Relaxed structures from a DFT study of ZrCp(NMe2)3 adsorbed on bare amorphous InGaZnO4

They can include metastable forms and reference structures, such as a clean host or a free molecule. Learned potentials proposed many of the starting structures, and made any amorphous part.

A slab (C11Ga12H29In12N3O51Zn12Zr), relaxed in r2SCAN+rVV10 with the first 49 atoms held:
131
Lattice="10.829 0 0 0.3179 10.7511 0 0 0 35" pbc="T T F"
H 6.159 1.301 5.038
H 9.985 6.903 5
O 6.706 1.677 5.732
H 1.831 8.44 5.737
O 10.09 6.826 5.95
O 8.868 9.608 6.05
H 6.772 5.285 6.134
O 2.513 8.651 6.381
H 3.297 10.146 6.561
Zn 3.717 7.121 6.902
Zn 6.086 3.032 7.03
O 6.423 4.947 6.963
O 2.601 5.678 7.016
In 7.698 0.346 7.124
Zn 0.766 6.134 7.088
Ga 9.493 8.29 7.071
O 3.888 10.652 7.162
O 5.386 7.717 7.442
O 4.489 2.702 8.114
O 0.259 7.92 8.051
O 1.716 3.176 8.243
Zn 1.709 9.127 8.236
Ga 4.83 9.322 8.173
O 7.258 2.042 8.269
In 2.622 1.39 8.402
H 9.552 5.044 8.396
O 10.501 5.272 8.447
O 6.345 10.305 8.376
O 8.415 7.617 8.45
In 3.377 4.463 8.578
In 6.727 6.307 8.645
O 9.246 10.389 8.787
O 0.994 0.127 8.881
O 3.435 8.629 9.243
In 5.629 1.426 9.6
O 8.09 4.944 9.619
O 4.987 5.459 9.582
Ga 10.218 0.599 9.681
O 9.913 2.411 9.734
Zn 8.079 2.971 9.749
In 10.23 7.105 9.838
In 7.68 9.351 9.783
In 0.573 3.853 9.89
O 3.678 0.929 10.12
O 2.184 5.177 10.183
Zn 4.381 7.154 10.381
O 6.287 7.765 10.385
O 6.467 2.804 10.964
Zn 2.419 8.977 10.968
O 6.571 0.078 10.979
O 0.587 8.46 10.96
O 10.429 5.54 11.197
Zn 5.706 4.56 11.279
O 8.802 8.304 11.259
O 1.522 2.467 11.437
Ga 8.69 5.008 11.422
O 9.997 0.323 11.527
Ga 2.957 1.273 11.803
O 3.215 7.298 11.906
Ga 7.089 7.531 12.143
Ga 10.197 9.302 12.08
In 2.384 5.359 12.222
O 7.144 5.67 12.15
O 9.043 3.443 12.324
O 2.896 10.26 12.276
O 4.279 4.566 12.609
In 6.502 1.175 12.662
In 10.673 2.034 12.659
O 4.412 1.668 12.888
O 5.797 8.46 13.205
Zn 3.933 8.534 13.268
O 8.169 7.76 13.684
Ga 4.749 3.272 13.826
O 1.237 4.587 13.781
O 10.709 9.552 13.849
O 6.584 2.905 13.937
O 1.405 1.463 14.035
Zn 1.86 10.372 13.957
Ga 8.323 3.397 14.057
O 7.676 10.628 14.1
O 9.439 1.967 14.406
O 2.581 8.713 14.611
Ga 6.956 8.998 14.607
Zn 0.902 8.007 14.667
Zn 9.137 0.107 14.894
O 8.894 4.948 14.932
Ga 8.8 6.856 15.101
In 2.035 3.022 15.213
Ga 10.808 4.926 15.153
O 3.986 3.295 15.442
O 10.634 6.749 15.393
H 5.02 0.572 15.495
H 4.005 10.155 15.506
H 7.14 1.328 15.97
H 4.283 7.966 15.969
C 4.894 10.499 16.046
O 8.112 8.173 16.176
N 5.852 9.396 16.209
O 0.61 3.818 16.397
H 0.911 9.892 16.427
H 5.752 2.191 16.63
C 5.11 8.194 16.65
H 5.777 7.335 16.704
H 10.575 8.568 16.764
C 6.744 1.794 16.878
N 9.753 10.516 16.899
H 4.249 0.13 17.02
H 10.815 1.386 17.013
C 10.875 9.579 17.035
H 7.38 2.663 17.113
H 9.159 1.829 17.351
C 9.89 1.041 17.489
H 4.668 8.357 17.641
Zr 7.757 9.692 17.607
N 6.703 0.857 17.99
H 0.413 9.551 18.067
H 10.082 0.92 18.563
H 9.279 7.109 18.665
H 5.095 1.962 18.777
H 6.609 7.026 18.829
C 6.049 1.522 19.1
C 8.649 7.856 19.126
C 7.24 7.819 19.201
H 6.662 2.352 19.486
C 9.083 9.062 19.716
C 6.801 9.009 19.831
H 10.105 9.392 19.82
H 5.84 0.843 19.923
H 5.774 9.281 20.03
C 7.948 9.774 20.153
H 7.965 10.739 20.631

A slab (C11Ga12H29In12N3O51Zn12Zr), relaxed in r2SCAN+rVV10 with the first 49 atoms held:
131
Lattice="10.829 0 0 0.3179 10.7511 0 0 0 35" pbc="T T F"
H 6.159 1.301 5.038
H 9.985 6.903 5
O 6.706 1.677 5.732
H 1.831 8.44 5.737
O 10.09 6.826 5.95
O 8.868 9.608 6.05
H 6.772 5.285 6.134
O 2.513 8.651 6.381
H 3.297 10.146 6.561
Zn 3.717 7.121 6.902
Zn 6.086 3.032 7.03
O 6.423 4.947 6.963
O 2.601 5.678 7.016
In 7.698 0.346 7.124
Zn 0.766 6.134 7.088
Ga 9.493 8.29 7.071
O 3.888 10.652 7.162
O 5.386 7.717 7.442
O 4.489 2.702 8.114
O 0.259 7.92 8.051
O 1.716 3.176 8.243
Zn 1.709 9.127 8.236
Ga 4.83 9.322 8.173
O 7.258 2.042 8.269
In 2.622 1.39 8.402
H 9.552 5.044 8.396
O 10.501 5.272 8.447
O 6.345 10.305 8.376
O 8.415 7.617 8.45
In 3.377 4.463 8.578
In 6.727 6.307 8.645
O 9.246 10.389 8.787
O 0.994 0.127 8.881
O 3.435 8.629 9.243
In 5.629 1.426 9.6
O 8.09 4.944 9.619
O 4.987 5.459 9.582
Ga 10.218 0.599 9.681
O 9.913 2.411 9.734
Zn 8.079 2.971 9.749
In 10.23 7.105 9.838
In 7.68 9.351 9.783
In 0.573 3.853 9.89
O 3.678 0.929 10.12
O 2.184 5.177 10.183
Zn 4.381 7.154 10.381
O 6.287 7.765 10.385
O 6.467 2.804 10.964
Zn 2.419 8.977 10.968
O 6.58 0.093 10.943
O 0.581 8.465 10.937
O 10.415 5.537 11.2
Zn 5.702 4.57 11.283
O 8.771 8.312 11.336
O 1.546 2.493 11.412
Ga 8.674 5.021 11.436
O 10.022 0.334 11.541
Ga 2.948 1.272 11.796
O 3.227 7.313 11.907
O 7.121 5.689 12.14
Ga 10.204 9.301 12.052
O 8.989 3.379 12.246
In 2.404 5.379 12.22
Ga 7.072 7.558 12.233
O 2.874 10.268 12.273
In 6.463 1.229 12.593
In 10.702 2.109 12.616
O 4.287 4.565 12.631
O 4.391 1.669 12.886
O 5.786 8.609 13.218
Zn 3.918 8.571 13.273
Ga 4.727 3.256 13.847
O 1.241 4.626 13.763
O 10.694 9.553 13.839
O 8.018 7.662 13.885
O 7.724 10.645 13.883
O 1.407 1.478 14.001
O 6.57 2.891 13.962
Ga 8.311 3.397 14.011
Zn 1.865 10.383 13.974
Zn 9.166 0.187 14.42
O 9.498 2.023 14.422
O 2.468 8.673 14.551
Ga 6.975 9.141 14.642
O 8.953 4.95 14.694
Zn 0.79 7.995 14.741
H 4.233 6.847 14.848
Ga 10.777 5.011 15.097
H 5.948 6.505 15.101
In 1.976 3.048 15.219
H 4.024 0.181 15.273
Ga 8.609 6.801 15.414
O 3.942 3.242 15.451
O 10.512 6.802 15.514
H 4.709 5.341 15.629
C 4.955 6.409 15.558
H 6.215 1.151 15.814
H 3.925 9.313 15.918
C 4.51 10.211 16.093
O 8.063 8.511 16.22
N 5.927 9.89 16.231
O 0.576 3.908 16.368
H 6.463 4.659 16.537
C 6.303 0.391 16.596
H 2.777 7.173 16.608
H 7.362 0.204 16.785
N 4.858 7.048 16.859
H 8.028 3.992 17.04
H 4.135 10.692 17.008
C 7.281 4.77 17.245
N 7.889 6.105 17.172
C 3.511 6.847 17.36
H 5.851 0.81 17.503
Zr 6.552 8.024 17.504
H 3.313 5.786 17.565
H 9.808 5.323 17.714
C 9.088 6.083 18.042
H 9.588 7.052 18.031
H 6.881 4.589 18.25
H 3.329 7.424 18.265
H 8.809 5.839 19.072
H 4.501 9.72 19.318
H 7.041 10.604 19.26
C 5.384 9.127 19.506
C 6.723 9.595 19.469
C 5.415 7.757 19.842
C 7.574 8.509 19.762
H 8.653 8.541 19.797
H 4.566 7.101 19.948
C 6.762 7.368 19.977
H 7.106 6.375 20.223

A slab (C11Ga12H29In12N3O51Zn12Zr), relaxed in r2SCAN+rVV10 with the first 49 atoms held:
131
Lattice="10.829 0 0 0.3179 10.7511 0 0 0 35" pbc="T T F"
H 6.159 1.301 5.038
H 9.985 6.903 5
O 6.706 1.677 5.732
H 1.831 8.44 5.737
O 10.09 6.826 5.95
O 8.868 9.608 6.05
H 6.772 5.285 6.134
O 2.513 8.651 6.381
H 3.297 10.146 6.561
Zn 3.717 7.121 6.902
Zn 6.086 3.032 7.03
O 6.423 4.947 6.963
O 2.601 5.678 7.016
In 7.698 0.346 7.124
Zn 0.766 6.134 7.088
Ga 9.493 8.29 7.071
O 3.888 10.652 7.162
O 5.386 7.717 7.442
O 4.489 2.702 8.114
O 0.259 7.92 8.051
O 1.716 3.176 8.243
Zn 1.709 9.127 8.236
Ga 4.83 9.322 8.173
O 7.258 2.042 8.269
In 2.622 1.39 8.402
H 9.552 5.044 8.396
O 10.501 5.272 8.447
O 6.345 10.305 8.376
O 8.415 7.617 8.45
In 3.377 4.463 8.578
In 6.727 6.307 8.645
O 9.246 10.389 8.787
O 0.994 0.127 8.881
O 3.435 8.629 9.243
In 5.629 1.426 9.6
O 8.09 4.944 9.619
O 4.987 5.459 9.582
Ga 10.218 0.599 9.681
O 9.913 2.411 9.734
Zn 8.079 2.971 9.749
In 10.23 7.105 9.838
In 7.68 9.351 9.783
In 0.573 3.853 9.89
O 3.678 0.929 10.12
O 2.184 5.177 10.183
Zn 4.381 7.154 10.381
O 6.287 7.765 10.385
O 6.467 2.804 10.964
Zn 2.419 8.977 10.968
O 0.566 8.475 10.948
O 6.588 0.097 10.953
O 10.429 5.547 11.192
Zn 5.726 4.581 11.292
O 1.512 2.412 11.364
Ga 8.689 5.033 11.413
O 8.76 8.323 11.386
O 10.013 0.315 11.538
Ga 2.936 1.253 11.798
O 3.2 7.299 11.907
Ga 10.233 9.302 12.131
In 2.396 5.369 12.211
O 7.169 5.722 12.176
Ga 7.056 7.585 12.172
O 9.012 3.433 12.257
O 2.844 10.255 12.286
In 6.451 1.244 12.602
In 10.7 2.065 12.631
O 4.305 4.609 12.624
O 4.37 1.703 12.89
O 5.687 8.62 13.025
Zn 3.832 8.517 13.326
O 1.227 4.344 13.583
Ga 4.732 3.301 13.845
O 6.56 2.928 13.943
O 7.871 7.804 13.943
O 10.674 9.588 13.931
O 1.392 1.437 14.033
Ga 8.303 3.387 13.99
Zn 1.845 10.346 13.99
O 7.591 10.711 14.017
O 9.451 1.999 14.356
Ga 6.712 9.181 14.485
Zn 9.059 0.142 14.735
O 10.705 6.731 14.675
O 2.615 8.777 14.761
O 8.928 4.89 14.862
Ga 10.862 4.92 14.901
Ga 8.87 6.759 14.973
In 2.037 2.983 15.191
Zn 0.871 8.229 15.221
O 3.97 3.33 15.459
H 5.137 0.555 15.922
H 4.072 10.192 15.981
N 5.997 9.28 16.199
O 0.645 3.961 16.289
H 4.527 7.722 16.291
C 5.073 10.395 16.392
H 7.836 1.863 16.47
H 0.342 0.488 16.627
O 8.727 7.556 16.611
H 10.229 1.962 16.747
H 6.202 7.244 16.666
N 9.078 0.167 16.802
C 5.47 8.048 16.761
H 6.997 0.402 17.019
C 10.303 0.935 17.12
C 7.901 0.995 17.134
H 1.803 6.46 17.129
N 0.73 8.302 17.343
H 10.897 6.268 17.402
H 2.808 8.687 17.403
H 4.949 10.604 17.467
C 0.937 6.869 17.663
Zr 9.503 8.918 17.669
H 1.812 10.1 17.718
H 5.265 8.181 17.835
C 1.891 9.029 17.886
H 10.492 0.981 18.203
H 7.964 1.367 18.163
H 1.131 6.749 18.735
H 1.979 8.851 18.964
H 6.934 9.904 19.221
H 7.386 7.264 19.264
C 7.855 9.424 19.522
C 8.088 8.031 19.552
C 9.428 7.823 19.95
C 9.046 10.078 19.924
H 8.871 0.394 20.005
H 9.914 6.864 20.05
C 10.02 9.09 20.182
H 11.035 9.267 20.505
